Relaxed point defects in Hf5Al3C (P63/mcm)

Each is one defect in a periodic cell, named by the atoms that it adds and removes. Nearby atoms may have rearranged, and its site needn't be the most stable one. Unless it was free, the lattice is the bulk crystal's, which may come from another functional.

One interstitial H atom (Al12C4HHf20), relaxed in r2SCAN with the lattice free:
37
Lattice="-4.0492 -7.0187 -0.0059 -8.1007 0.0013 -0.0143 -0.0204 0.0016 -11.426" pbc="T T T"
Al -7.378 -6.991 -10.211
Hf -5.008 -5.427 -10.057
Hf -10.389 -6.999 -10.004
Al -2.47 -4.165 -9.971
Hf -0.964 -1.555 -10.034
Al -6.512 -2.832 -9.903
C -4.102 -7.009 -8.602
Hf -8.206 -4.822 -8.608
Hf -4.059 -2.158 -8.602
Al -5.763 -4.129 -7.387
Hf -5.909 -6.99 -7.215
Hf -3.189 -5.425 -7.193
Al -1.679 -2.807 -7.229
Hf -7.231 -1.546 -7.144
Al -8.915 -6.992 -6.989
C -4.08 -6.972 -5.74
Hf -8.104 -4.497 -5.747
Hf -4.125 -2.458 -5.741
H -3.899 -4.379 -5.62
Al -7.361 -7 -4.524
Hf -10.366 -7.004 -4.275
Hf -4.989 -5.43 -4.304
Hf -0.949 -1.549 -4.342
Al -6.502 -2.816 -4.194
Al -2.413 -4.115 -4.119
C -4.083 -7.015 -2.881
Hf -8.107 -4.853 -2.89
Hf -4.097 -2.137 -2.878
Al -5.713 -4.16 -1.552
Al -1.671 -2.838 -1.565
Hf -5.894 -7.002 -1.493
Hf -3.175 -5.428 -1.438
Hf -7.221 -1.554 -1.439
Al -8.909 -6.994 -1.266
C -4.083 -7.011 -0.029
Hf -8.118 -4.514 -0.04
Hf -4.093 -2.457 -0.029

One Al vacancy (Al17C6Hf30), relaxed in r2SCAN:
53
Lattice="8.1242 0 -5.6735 -4.0621 7.0357 -5.6735 4.0621 7.0357 5.6735" pbc="T T T"
C 4.067 7.036 -8.52
Al 6.482 2.846 -7.192
Al -0.806 7.036 -7.153
Hf 2.249 7.036 -7.158
Al 6.482 11.225 -7.192
Hf 4.962 5.454 -7.09
Hf 4.962 8.617 -7.09
Hf 4.113 2.339 -5.675
C 3.972 7.036 -5.674
Hf 4.113 11.733 -5.675
Hf 0.027 4.776 -5.636
Hf 0.027 9.296 -5.636
Hf 7.207 1.59 -4.273
Al 1.665 2.856 -4.261
Al 5.683 4.216 -4.255
Hf -2.3 7.036 -4.264
Hf 5.851 7.036 -4.256
Al 8.903 7.036 -4.305
Al 5.683 9.856 -4.255
Al 1.665 11.215 -4.261
Hf 7.207 12.482 -4.273
Hf 3.141 5.447 -4.247
Hf 3.141 8.624 -4.247
Hf 0.056 4.764 -2.859
Hf 0.056 9.307 -2.859
Hf 4.096 2.361 -2.791
Hf 8.083 4.71 -2.848
C 3.979 7.036 -2.833
Hf 8.083 9.362 -2.848
Hf 4.096 11.71 -2.791
Hf 0.904 1.581 -1.42
Al 6.498 2.855 -1.374
Al 2.444 4.176 -1.369
Hf 4.979 5.459 -1.421
Al 7.327 7.036 -1.408
Hf 10.352 7.036 -1.427
Hf 4.979 8.612 -1.421
Al 2.444 9.896 -1.369
Al 6.498 11.217 -1.374
Hf 0.904 12.49 -1.42
Al -0.814 7.036 -1.347
Hf 2.259 7.036 -1.345
Hf -0.029 4.654 -0.046
C 4.086 7.036 0.01
C 12.176 7.036 -0.007
Hf -0.029 9.417 -0.046
Al 1.655 2.851 1.432
Hf 3.169 5.46 1.428
Hf 5.898 7.036 1.428
Al 8.908 7.036 1.446
Hf 3.169 8.611 1.428
Al 1.655 11.221 1.432
C 4.066 7.036 2.837
